Relaxed structures from a DFT study of interstitial H near the interface of amorphous HfO2 on amorphous InGa3Zn2O8

They can include metastable forms and reference structures, such as a clean host or a free molecule. Learned potentials proposed many of the starting structures, and made any amorphous part.

A periodic cell (Ga30HHf40In10O160Zn20, charge -1), relaxed in r2SCAN:
261
Lattice="11 0 0 0 11 0 0 0 25.96" pbc="T T T"
O 6.307 8.381 0.009
Ga 0.889 4.843 0.197
O 0.66 1.345 0.386
Ga 1.828 9.362 0.563
O 4.53 5.75 0.744
O 4.294 10.998 0.666
O 0.537 8.069 0.828
O 10.295 5.837 0.947
O 3.465 8.467 0.919
Zn 4.78 1.897 1
In 9.752 2.45 1.105
O 7.706 9.968 1.321
Zn 7.3 0.865 1.718
O 1.853 5.519 1.68
O 7.194 5.872 1.713
Zn 7.088 7.979 1.799
In 9.795 9.817 1.831
O 1.055 10.382 1.941
Ga 1.421 1.315 2.142
O 6.236 2.632 2.139
Zn 5.722 4.586 2.092
Ga 4.515 9.793 2.107
O 3.177 2.041 2.201
Ga 0.526 6.78 2.27
O 9.04 7.783 2.344
O 0.602 3.056 2.389
O 9.351 0.868 2.474
Ga 8.904 5.616 2.545
In 3.486 6.777 2.489
O 8.893 3.73 2.559
Zn 2.659 3.859 2.724
O 5.246 8.1 2.872
O 5.784 0.079 2.992
O 1.721 7.874 3.153
O 4.262 4.915 3.392
O 3.357 10.187 3.491
Zn 7.55 2.879 3.646
O 10.604 5.808 3.56
Zn 4.07 1.032 3.747
Ga 1.511 9.688 3.727
Ga 0.187 4.084 3.907
O 10.305 9.658 3.979
O 1.186 0.784 4.069
O 8.187 6.049 4.306
In 10.096 0.81 4.519
In 9.07 7.957 4.499
Ga 6.764 10.675 4.48
O 1.92 4.298 4.572
Ga 5.471 7.912 4.735
O 7.122 8.908 4.679
O 8.031 1.002 4.946
O 3.484 6.917 4.865
O 10.251 2.973 5.035
O 6.593 3.563 5.117
Ga 3.495 5.064 5.209
O 3.703 2.002 5.305
Ga 7.217 5.188 5.569
O 1.599 9.341 5.571
O 5.913 6.457 5.719
O 5.884 0.245 5.986
In 1.904 1.294 6.038
Ga 2.765 8.071 6.087
Zn 5.039 2.969 6.273
O 4.581 8.698 6.349
O 9.706 7.945 6.471
O 10.829 0.37 6.571
Zn 0.013 9.347 6.691
Ga 7.468 1.13 6.789
Ga 10.432 3.415 6.813
O 4.093 4.602 6.895
Ga 4.738 10.394 7.115
O 10.475 5.196 7.18
O 1.071 2.729 7.322
O 7.888 5.207 7.311
O 3.017 0.004 7.367
Zn 5.567 7.113 7.45
O 6.324 2.331 7.6
O 9.106 2.33 7.607
Ga 9.053 6.657 7.626
O 2.012 7.515 7.663
O 8.33 10.781 7.799
Zn 0.873 5.948 8.123
O 7.34 7.665 8.229
Ga 9.963 0.628 8.274
O 0.362 9.857 8.649
O 5.764 10.444 8.619
In 7.69 3.605 8.719
Ga 7.412 9.448 8.849
Ga 2.181 10.382 8.901
Zn 1.776 2.649 9.042
O 4.507 6.648 8.993
O 3.793 2.82 9.136
Ga 4.169 4.658 9.084
Zn 5.461 1.521 9.217
O 10.168 6.919 9.183
Ga 2.79 7.431 9.405
O 2.214 5.531 9.461
O 3.438 9.207 9.582
O 6.066 4.646 9.673
O 1.917 0.834 9.92
Ga 10.681 8.737 10.009
O 9.989 1.033 10.11
O 7.184 2.029 10.106
O 8.914 9.37 10.096
In 6.357 6.688 10.211
O 8.864 4.157 10.481
O 6.415 8.876 10.495
O 1.304 7.884 10.583
Ga 9.558 5.872 10.664
Ga 4.836 9.902 10.716
O 4.794 0.721 10.828
O 1.258 3.181 10.831
Ga 8.357 0.94 11.011
O 3.67 4.424 11.203
O 8.194 6.909 11.189
In 3.33 2.094 11.298
Ga 1.844 4.954 11.291
Zn 0.688 0.448 11.359
Zn 7.202 3.471 11.608
O 10.984 5.33 11.656
Ga 7.963 8.835 11.687
O 0.005 9.6 11.853
In 10.318 3.115 12.05
O 5.264 6.704 11.969
O 7.74 10.692 12.215
O 4.543 9.372 12.436
O 8.337 2.101 12.52
Ga 4.775 5.068 12.484
Ga 1.083 8.069 12.484
O 2.354 0.582 12.652
O 2.072 6.357 12.762
O 10.945 1.347 12.999
H 3.59 2.649 13.042
O 6.066 3.908 13.037
Zn 5.744 8.096 13.251
O 1.239 3.718 13.397
O 10.582 7.401 13.409
O 7.642 8.297 13.399
Zn 10.273 10.453 13.441
Zn 3.333 10.186 13.561
O 9.591 4.28 13.713
Hf 0.216 5.495 13.835
Hf 1.865 1.975 14.048
Hf 7.439 0.85 14.063
O 2.082 8.609 14.05
O 4.159 5.224 14.257
Zn 8.987 7.554 14.541
Hf 3.143 6.921 14.658
O 8.836 10.689 14.783
O 5.775 1.881 14.856
O 4.91 7.875 14.988
Hf 5.314 3.813 15.113
O 0.295 10.491 15.097
O 6.114 10.491 15.228
O 8.576 2.153 15.299
O 1.627 5.7 15.314
O 3.06 10.821 15.387
O 3.288 2.707 15.517
O 7.034 4.932 15.577
O 10.02 5.916 15.595
Hf 8.882 4.161 15.662
O 0.752 1.91 15.767
Hf 10.009 0.844 16.061
Hf 1.529 9.409 16.147
Hf 4.702 0.682 16.221
O 7.985 7.84 16.171
Hf 6.176 8.784 16.383
O 2.689 7.657 16.579
O 10.959 8.056 16.765
O 10.971 4.005 16.945
Hf 0.612 6.122 17.015
Hf 1.9 2.946 17.146
O 5.298 3.973 17.137
O 4.762 9.809 17.535
O 10.007 10.38 17.52
O 5.47 7.217 17.616
O 6.043 1.188 17.678
O 8.431 4.299 17.653
Hf 6.782 5.58 17.791
Hf 9.099 8.479 17.782
O 3.52 1.774 17.892
O 9.57 1.826 17.856
O 2.117 10.068 17.897
O 2.153 4.82 17.977
O 7.38 9.612 17.992
Hf 3.656 8.104 18.39
O 1.072 1.754 18.611
O 8.203 6.809 18.696
Hf 5.283 2.802 18.828
Hf 10.066 3.634 18.809
O 10.748 5.741 18.863
O 1.676 7.541 19.03
Hf 10.159 0.445 19.23
Hf 6.537 0.005 19.306
Hf 2.706 0.459 19.329
O 6.1 4.731 19.454
O 3.836 6.422 19.634
O 10.114 8.396 19.574
O 6.972 2.094 19.834
Hf 1.796 5.629 19.884
O 4.684 0.926 20.011
O 3.422 9.429 20.039
O 8.45 10.813 20.145
O 8.863 4.493 20.208
O 0.817 10.74 20.191
O 0.744 3.909 20.293
O 4.179 3.426 20.434
Hf 9.447 6.456 20.417
O 9.884 2.09 20.452
Hf 0.919 8.736 20.532
O 6.207 9.769 20.968
O 2.384 1.582 21.138
Hf 4.745 5.319 21.151
Hf 7.655 3.276 21.301
O 0.397 6.753 21.275
O 8.086 7.67 21.337
Hf 0.585 2.323 21.503
O 2.67 5.578 21.725
Hf 8.157 9.613 21.83
Hf 4.414 9.043 21.852
Hf 4.226 2.003 22.008
O 6.637 4.896 21.99
O 5.315 7.176 21.997
O 10.303 9.449 21.961
O 2.318 8.42 22.1
O 9.122 5.654 22.444
O 6.24 2.14 22.513
O 4.245 10.954 22.526
O 4.247 3.968 22.902
Hf 7.25 6.66 22.942
O 8.717 2.799 22.961
O 0.486 3.48 23.123
Hf 1.658 6.749 23.058
O 0.447 0.936 23.229
O 7.225 8.698 23.499
O 8.703 10.753 23.505
Hf 10.703 10.154 23.762
Hf 9.667 4.379 23.882
O 3.184 1.706 24.024
O 0.373 8.2 23.973
O 4.291 8.914 24.017
Hf 7.116 2.199 24.411
O 3.126 6.356 24.396
O 0.336 5.784 24.506
O 5.812 5.963 24.472
Hf 3.941 10.853 24.559
O 6.088 0.301 24.691
Hf 1.283 2.179 24.659
O 8.513 6.56 24.714
Hf 4.16 4.481 24.782
O 1.929 10.291 24.954
O 8.036 3.933 25.067
Hf 7.516 9.952 25.152
O 5.433 2.998 25.404
Hf 10.222 7.35 25.391
Hf 4.646 7.454 25.371
O 10.689 3.496 25.532
O 2.348 3.824 25.471
O 9.625 9.408 25.515
Zn 7.225 5.497 25.815
O 8.226 1.284 25.891

A periodic cell (Ga30HHf40In10O160Zn20, charge -1), relaxed in r2SCAN:
261
Lattice="11 0 0 0 11 0 0 0 25.96" pbc="T T T"
O 6.267 8.405 0.014
Ga 0.859 4.849 0.186
O 0.634 1.341 0.382
Ga 1.807 9.364 0.554
O 4.51 5.747 0.735
O 4.28 10.987 0.664
O 0.485 8.098 0.844
O 10.274 5.84 0.944
O 3.437 8.457 0.913
Zn 4.775 1.885 0.989
In 9.741 2.438 1.094
O 7.7 9.964 1.318
Zn 7.292 0.854 1.715
O 1.829 5.519 1.666
O 7.172 5.859 1.71
Zn 7.072 7.972 1.782
In 9.793 9.8 1.818
O 1.057 10.38 1.94
Ga 1.41 1.3 2.133
O 6.23 2.61 2.14
Zn 5.719 4.561 2.082
Ga 4.505 9.773 2.095
O 3.164 2.03 2.176
Ga 0.507 6.778 2.266
O 9.012 7.77 2.337
O 0.591 3.042 2.384
O 9.354 0.852 2.459
O 8.888 3.723 2.544
Ga 8.885 5.609 2.537
In 3.473 6.76 2.466
Zn 2.624 3.844 2.686
O 5.237 8.074 2.853
O 5.774 0.055 2.982
O 1.715 7.855 3.148
O 4.245 4.879 3.36
O 3.353 10.167 3.482
Zn 7.564 2.856 3.636
O 10.588 5.8 3.554
Zn 4.058 1.014 3.714
Ga 1.512 9.665 3.726
Ga 0.163 4.073 3.898
O 10.318 9.631 3.962
O 1.189 0.768 4.063
O 8.173 6.03 4.302
In 10.099 0.788 4.494
In 9.061 7.939 4.488
Ga 6.754 10.653 4.469
O 1.901 4.274 4.551
Ga 5.474 7.858 4.706
O 7.11 8.886 4.679
O 3.493 6.878 4.843
O 8.032 0.977 4.915
O 10.221 2.96 5.018
O 6.606 3.543 5.104
Ga 3.482 5.026 5.152
O 3.688 2 5.263
Ga 7.237 5.161 5.592
O 1.633 9.306 5.576
O 5.917 6.42 5.726
O 5.88 0.266 5.965
In 1.911 1.266 6.026
Ga 2.773 8.007 6.09
Zn 5.079 2.891 6.2
O 4.585 8.677 6.3
O 9.725 7.907 6.444
O 10.84 0.317 6.521
Zn 0.036 9.295 6.673
Ga 7.501 1.129 6.763
Ga 10.389 3.403 6.797
O 4.087 4.531 6.826
O 10.581 5.174 7.149
Ga 4.763 10.357 7.078
O 1.013 2.659 7.306
O 7.983 5.117 7.296
O 3.066 0.022 7.367
Zn 5.649 7.218 7.42
O 6.338 2.314 7.599
O 9.069 2.281 7.557
Ga 9.149 6.571 7.587
O 2.061 7.399 7.662
O 8.343 10.736 7.746
Ga 9.965 0.605 8.18
Zn 0.949 5.849 8.218
O 7.413 7.596 8.217
O 0.445 9.813 8.606
O 5.814 10.307 8.562
In 7.695 3.555 8.827
Ga 4.207 4.664 8.772
Ga 7.494 9.378 8.817
O 4.554 6.657 8.896
Ga 2.236 10.365 8.887
Zn 1.711 2.714 9.016
Zn 5.462 1.456 9.092
O 3.734 2.876 9.092
O 10.279 6.884 9.132
Ga 2.845 7.378 9.415
O 5.994 4.612 9.541
O 3.47 9.157 9.528
O 2.36 5.458 9.567
O 1.91 0.806 9.922
O 9.99 0.998 9.996
Ga 10.778 8.692 9.965
O 9.003 9.262 10.031
O 7.16 1.889 10.146
O 9.174 4.098 10.208
In 6.38 6.605 10.171
O 6.498 8.845 10.501
O 4.68 0.641 10.581
Ga 9.641 5.827 10.573
O 1.362 7.836 10.582
Ga 4.885 9.835 10.629
O 1.189 3.155 10.801
Ga 8.449 0.869 11.025
In 3.288 2.042 11.13
O 8.233 6.805 11.116
Zn 0.538 0.469 11.185
Ga 1.873 4.843 11.431
O 3.592 4.078 11.63
O 0.006 5.352 11.699
Ga 8.066 8.721 11.652
O 0.117 9.632 11.815
Zn 6.57 2.561 11.937
O 5.165 6.681 11.86
In 10.221 3.176 11.977
O 8.219 10.544 12.27
O 4.519 9.378 12.36
O 8.442 2.066 12.5
Ga 4.796 5.069 12.518
Ga 1.137 8.108 12.484
H 6.051 1.126 12.667
O 2.116 6.393 12.805
O 2.897 1.039 12.908
O 0.051 1.354 12.85
O 6.162 4 13.068
Zn 5.707 8.081 13.178
O 7.602 8.166 13.334
O 1.368 3.817 13.359
O 10.596 7.463 13.405
Zn 10.156 10.47 13.369
Zn 3.494 10.29 13.597
O 9.745 4.208 13.814
Hf 0.242 5.57 13.852
O 2.126 8.679 14.041
Hf 1.651 2.041 14.075
Hf 7.371 0.873 14.171
O 4.254 5.311 14.331
Zn 8.941 7.533 14.544
Hf 3.163 6.985 14.684
O 8.809 10.671 14.854
O 5.795 2.076 14.968
O 4.918 7.982 14.962
O 0.347 10.633 15.016
Hf 5.578 4.04 15.138
O 8.538 2.184 15.34
O 6.046 10.625 15.285
O 1.641 5.744 15.351
O 3.151 2.589 15.509
O 3.183 10.702 15.468
O 7.213 5.075 15.622
O 10.033 5.999 15.603
O 0.584 2.027 15.802
Hf 9.048 4.16 15.767
Hf 9.95 0.83 16.095
Hf 1.536 9.491 16.109
Hf 4.582 0.968 16.183
O 7.942 7.916 16.163
Hf 6.151 8.879 16.421
O 2.697 7.721 16.594
O 10.97 8.123 16.735
O 10.93 4.091 16.976
O 5.334 4.043 17.142
Hf 0.642 6.218 17.052
Hf 1.847 2.997 17.156
O 10.065 10.398 17.54
O 5.463 7.226 17.579
O 5.956 1.239 17.666
O 8.42 4.301 17.716
Hf 6.812 5.64 17.836
Hf 9.113 8.515 17.752
O 9.528 1.845 17.889
O 3.483 1.867 17.906
O 7.442 9.695 17.939
O 4.873 9.78 17.856
O 2.104 10.15 17.874
O 2.144 4.851 18
Hf 3.659 8.115 18.418
O 1.041 1.841 18.625
O 8.216 6.864 18.697
Hf 5.265 2.858 18.842
Hf 10.05 3.659 18.864
O 10.734 5.769 18.881
O 1.645 7.543 18.995
Hf 6.403 10.964 19.238
Hf 2.647 0.508 19.327
Hf 10.056 0.45 19.267
O 6.092 4.778 19.488
O 10.117 8.438 19.561
O 3.826 6.471 19.669
O 6.911 2.112 19.829
Hf 1.774 5.647 19.907
O 4.613 0.951 20.015
O 3.248 9.444 20.085
O 8.348 10.827 20.138
O 0.757 10.799 20.192
O 0.711 3.941 20.335
O 8.855 4.537 20.256
O 4.15 3.462 20.442
Hf 9.45 6.509 20.437
O 9.834 2.115 20.472
Hf 0.944 8.783 20.513
O 6.123 9.751 20.937
O 2.349 1.611 21.158
Hf 4.731 5.341 21.185
Hf 7.618 3.285 21.289
O 0.395 6.799 21.267
O 8.046 7.693 21.329
Hf 0.548 2.324 21.516
O 2.648 5.604 21.742
Hf 8.088 9.637 21.814
Hf 4.353 9.055 21.862
O 10.249 9.477 21.941
Hf 4.199 2.018 22.004
O 6.627 4.913 22.014
O 5.281 7.193 22.022
O 2.271 8.448 22.145
O 6.215 2.154 22.513
O 9.127 5.72 22.481
O 4.218 10.969 22.527
O 8.695 2.814 22.945
O 4.228 3.984 22.909
Hf 7.229 6.685 22.954
O 0.47 3.486 23.129
Hf 1.622 6.768 23.07
O 0.412 0.945 23.231
O 7.175 8.723 23.493
O 8.654 10.774 23.493
Hf 10.649 10.163 23.742
Hf 9.653 4.378 23.868
O 3.165 1.72 24.029
O 0.324 8.213 23.97
O 4.261 8.927 24.016
Hf 7.098 2.211 24.404
O 3.09 6.365 24.407
O 0.303 5.796 24.509
O 5.784 5.973 24.472
Hf 3.918 10.866 24.561
O 6.062 0.321 24.694
Hf 1.263 2.178 24.66
O 8.454 6.619 24.745
Hf 4.133 4.487 24.792
O 1.915 10.301 24.954
O 8.019 3.949 25.052
Hf 7.487 9.964 25.151
O 5.418 3.012 25.409
Hf 10.183 7.362 25.393
Hf 4.62 7.462 25.359
O 10.665 3.498 25.525
O 2.321 3.826 25.474
O 9.59 9.424 25.5
Zn 7.194 5.498 25.81
O 8.207 1.293 25.884

A periodic cell (Ga30HHf40In10O160Zn20, charge -1), relaxed in r2SCAN:
261
Lattice="11 0 0 0 11 0 0 0 25.96" pbc="T T T"
O 6.235 8.44 0.034
Ga 0.85 4.865 0.183
O 0.626 1.342 0.39
Ga 1.787 9.375 0.556
O 4.254 10.993 0.67
O 4.496 5.76 0.752
O 10.257 5.851 0.949
O 0.456 8.117 0.864
O 3.41 8.462 0.921
Zn 4.763 1.888 0.988
In 9.742 2.438 1.102
O 7.701 9.969 1.328
Zn 7.286 0.858 1.716
O 1.808 5.519 1.676
O 7.154 5.856 1.716
Zn 7.056 7.974 1.783
In 9.785 9.796 1.828
O 1.048 10.381 1.956
Ga 1.4 1.293 2.144
O 6.216 2.608 2.145
Zn 5.694 4.562 2.074
Ga 4.479 9.765 2.092
O 3.151 2.025 2.182
Ga 0.489 6.781 2.274
O 0.582 3.032 2.394
O 8.989 7.767 2.352
O 9.346 0.854 2.474
O 8.888 3.728 2.548
Ga 8.873 5.617 2.53
In 3.454 6.751 2.474
Zn 2.604 3.837 2.695
O 5.21 8.067 2.863
O 5.759 0.044 2.965
O 1.701 7.852 3.157
O 4.225 4.863 3.37
O 3.342 10.161 3.497
Zn 7.555 2.861 3.626
O 10.573 5.802 3.563
Zn 4.058 1.008 3.708
Ga 1.503 9.656 3.742
Ga 0.137 4.068 3.894
O 10.295 9.618 3.981
O 1.167 0.748 4.08
O 8.159 6.019 4.301
Ga 6.732 10.62 4.446
In 10.076 0.77 4.511
In 9.042 7.925 4.503
O 1.872 4.261 4.563
Ga 5.436 7.846 4.713
O 7.083 8.858 4.689
O 8.007 0.933 4.928
O 3.455 6.85 4.855
O 10.197 2.946 5.012
O 6.6 3.518 5.108
O 3.669 2.001 5.246
Ga 3.459 5 5.163
Ga 7.204 5.152 5.565
O 1.601 9.275 5.594
O 5.879 6.397 5.716
O 5.829 0.217 5.936
In 1.906 1.249 6.018
Ga 2.729 7.965 6.108
Zn 5.06 2.87 6.189
O 4.547 8.637 6.322
O 9.697 7.874 6.47
O 10.818 0.302 6.553
Zn 10.999 9.277 6.687
Ga 7.428 1.048 6.755
Ga 10.396 3.368 6.787
O 4.076 4.502 6.84
Ga 4.729 10.324 7.084
O 10.511 5.124 7.225
O 1.035 2.666 7.281
O 7.921 5.126 7.286
Zn 5.613 7.174 7.42
O 3.033 10.997 7.358
O 6.293 2.256 7.581
O 9.061 2.274 7.56
Ga 9.098 6.564 7.626
O 2.015 7.338 7.674
O 8.31 10.697 7.741
Ga 9.908 0.585 8.191
O 7.368 7.571 8.233
Zn 0.902 5.799 8.258
O 0.402 9.743 8.632
O 5.799 10.316 8.551
In 7.662 3.537 8.697
Ga 4.179 4.617 8.79
Ga 7.445 9.354 8.834
O 4.522 6.599 8.9
Ga 2.191 10.309 8.859
Zn 1.711 2.645 9.003
O 3.734 2.824 9.116
Zn 5.447 1.427 9.156
O 10.204 6.812 9.2
Ga 2.804 7.328 9.427
O 3.445 9.104 9.465
O 5.99 4.562 9.586
O 2.335 5.405 9.577
O 1.89 0.752 9.901
O 9.909 0.953 10.005
Ga 10.731 8.632 10.004
O 7.134 1.953 10.107
O 8.947 9.205 10.05
In 6.308 6.583 10.192
O 8.837 4.097 10.448
O 6.417 8.809 10.503
O 4.668 0.575 10.643
O 1.339 7.788 10.609
Ga 9.552 5.804 10.678
Ga 4.784 9.76 10.662
O 1.14 3.102 10.762
Ga 8.335 0.902 11.023
Zn 0.497 0.391 11.123
In 3.263 1.998 11.152
O 8.138 6.788 11.177
Ga 1.832 4.775 11.425
Zn 7.196 3.412 11.572
O 3.542 4.019 11.663
O 10.966 5.262 11.684
Ga 7.98 8.701 11.665
O 0.064 9.561 11.832
O 5.101 6.607 11.883
In 10.26 3.125 12.09
O 8.091 10.546 12.23
O 4.295 9.211 12.337
O 8.316 2.063 12.516
Ga 1.115 8.04 12.523
Ga 4.72 5.005 12.578
O 10.921 1.217 12.776
O 2.092 6.281 12.825
O 2.812 1.022 12.898
H 5.674 0.5 13.013
O 6.217 4.042 13.02
Zn 5.624 8.036 13.173
Zn 9.99 10.452 13.229
O 1.206 3.646 13.344
O 10.52 7.343 13.336
O 7.534 8.185 13.367
Zn 4.187 10.723 13.484
O 9.64 4.256 13.82
Hf 0.255 5.504 13.884
Hf 1.468 1.813 14.132
Hf 7.267 0.837 14.164
O 1.974 8.502 14.158
O 4.309 5.222 14.416
Zn 8.879 7.386 14.519
Hf 3.179 6.929 14.733
O 8.871 10.723 14.767
O 5.641 2.079 14.955
O 4.942 7.924 14.996
Hf 5.811 4.065 15.107
O 0.574 10.989 15.126
O 3.396 10.558 15.34
O 8.347 2.189 15.38
O 1.678 5.64 15.396
O 6.141 10.638 15.411
O 2.86 2.31 15.571
O 7.397 5.105 15.636
O 10.121 5.962 15.646
O 0.132 2.429 15.651
Hf 9.228 4.045 15.854
Hf 1.655 9.543 16.002
Hf 9.882 0.896 16.09
Hf 4.526 0.965 16.24
O 7.978 7.907 16.164
Hf 6.185 8.857 16.447
O 2.711 7.666 16.629
O 0.032 8.192 16.698
O 5.427 4.064 17.094
Hf 0.722 6.297 17.082
Hf 1.768 3.054 17.153
O 10.985 4.191 17.159
O 10.057 10.439 17.507
O 5.492 7.233 17.612
O 5.954 1.261 17.675
Hf 9.166 8.534 17.734
O 8.463 4.316 17.756
Hf 6.877 5.661 17.824
O 2.26 10.183 17.79
O 9.498 1.898 17.896
O 3.5 1.973 17.942
O 4.93 9.785 17.907
O 2.219 4.866 18.045
O 7.483 9.687 17.951
Hf 3.684 8.137 18.429
O 1.023 1.788 18.512
O 8.265 6.889 18.705
Hf 5.285 2.902 18.821
Hf 10.047 3.697 18.944
O 10.776 5.837 18.939
O 1.661 7.578 19.004
Hf 10.067 0.468 19.239
Hf 6.413 10.974 19.225
Hf 2.676 0.523 19.299
O 6.117 4.813 19.481
O 10.138 8.489 19.562
O 3.84 6.519 19.701
O 6.916 2.146 19.835
Hf 1.787 5.667 19.919
O 4.622 0.964 20.019
O 3.245 9.472 20.096
O 0.784 10.812 20.139
O 8.36 10.859 20.137
O 0.749 3.934 20.334
O 8.872 4.582 20.328
O 9.877 2.119 20.472
O 4.193 3.488 20.454
Hf 9.466 6.564 20.456
Hf 0.964 8.813 20.53
O 6.133 9.78 20.943
O 2.356 1.633 21.131
Hf 4.738 5.372 21.191
Hf 7.583 3.324 21.298
O 0.401 6.836 21.298
O 8.055 7.736 21.349
Hf 0.564 2.328 21.538
O 2.654 5.627 21.759
Hf 8.092 9.682 21.815
Hf 4.363 9.08 21.866
O 10.268 9.521 21.946
Hf 4.205 2.033 21.992
O 6.623 4.953 22.034
O 5.288 7.224 22.04
O 2.281 8.475 22.165
O 6.214 2.177 22.529
O 9.127 5.779 22.544
O 4.226 10.99 22.537
O 8.697 2.83 22.93
O 4.224 3.995 22.917
Hf 7.226 6.731 22.976
O 0.486 3.504 23.14
Hf 1.621 6.796 23.08
O 0.423 0.964 23.239
O 7.151 8.771 23.493
O 8.657 10.8 23.506
Hf 10.654 10.183 23.756
Hf 9.665 4.374 23.853
O 3.162 1.734 24.037
O 0.319 8.232 23.983
O 4.252 8.944 24.026
Hf 7.095 2.234 24.414
O 3.078 6.375 24.427
O 0.293 5.814 24.519
O 5.769 5.992 24.486
Hf 3.914 10.88 24.566
O 6.059 0.346 24.718
Hf 1.268 2.19 24.678
Hf 4.128 4.502 24.793
O 8.401 6.721 24.798
O 8.021 3.982 25.034
O 1.9 10.316 24.958
Hf 7.483 9.979 25.156
O 5.419 3.033 25.424
Hf 10.169 7.378 25.397
Hf 4.604 7.478 25.369
O 10.661 3.507 25.531
O 2.318 3.838 25.487
O 9.59 9.451 25.51
Zn 7.191 5.515 25.812
O 8.205 1.32 25.897
